Relaxed point defects in Si5N4O4 (Pmc21)

Each is one defect in a periodic cell, named by the atoms that it adds and removes. Nearby atoms may have rearranged, and its site needn't be the most stable one. Unless it was free, the lattice is the bulk crystal's, which may come from another functional.

One interstitial He atom (HeN16O16Si20), relaxed in r2SCAN with the lattice free:
53
Lattice="11.5249 5.5529 -0.0027 -11.5249 -0.0023 4.8799 23.0498 0 0" pbc="T T T"
O 5.748 0.5 0.615
O 17.267 0.5 0.615
N 9.057 2.118 0.586
N 13.958 2.118 0.586
N 20.576 2.118 0.588
N 25.489 2.118 0.588
N 9.527 4.894 0.587
N 13.488 4.894 0.587
N 21.048 4.895 0.588
N 25.017 4.895 0.588
O 7.059 3.828 1.147
O 15.957 3.828 1.147
O -0.017 1.128 1.169
O 11.508 1.114 1.188
O 18.583 3.827 1.155
O 27.483 3.827 1.155
Si 1.571 0.843 1.36
Si 9.918 0.843 1.365
Si 13.097 0.843 1.365
Si 21.444 0.843 1.36
Si 8.653 3.613 1.357
Si 14.362 3.613 1.357
Si 20.178 3.613 1.36
Si 25.887 3.613 1.36
Si 17.269 4.692 1.493
Si 28.796 4.692 1.493
N -2.033 0.694 3.023
N 1.998 0.694 3.023
N 9.491 0.703 3.028
N 13.524 0.703 3.028
N 2.425 3.478 3.028
N 9.056 3.479 3.027
N 13.96 3.479 3.027
N 20.591 3.478 3.028
O 5.749 5.112 3.053
O 17.266 5.112 3.053
O -4.474 1.794 3.593
O 4.439 1.794 3.593
O 7.046 1.794 3.594
O 15.969 1.794 3.594
O 11.508 4.502 3.577
O 23.033 4.553 3.566
Si -2.879 1.987 3.798
Si 2.844 1.987 3.798
Si 8.641 1.991 3.8
Si 14.374 1.991 3.8
He -0.017 2.17 3.798
Si 1.572 4.766 3.794
Si 9.918 4.757 3.795
Si 13.097 4.757 3.795
Si 21.443 4.766 3.794
Si -5.777 0.919 3.936
Si 5.743 0.919 3.936
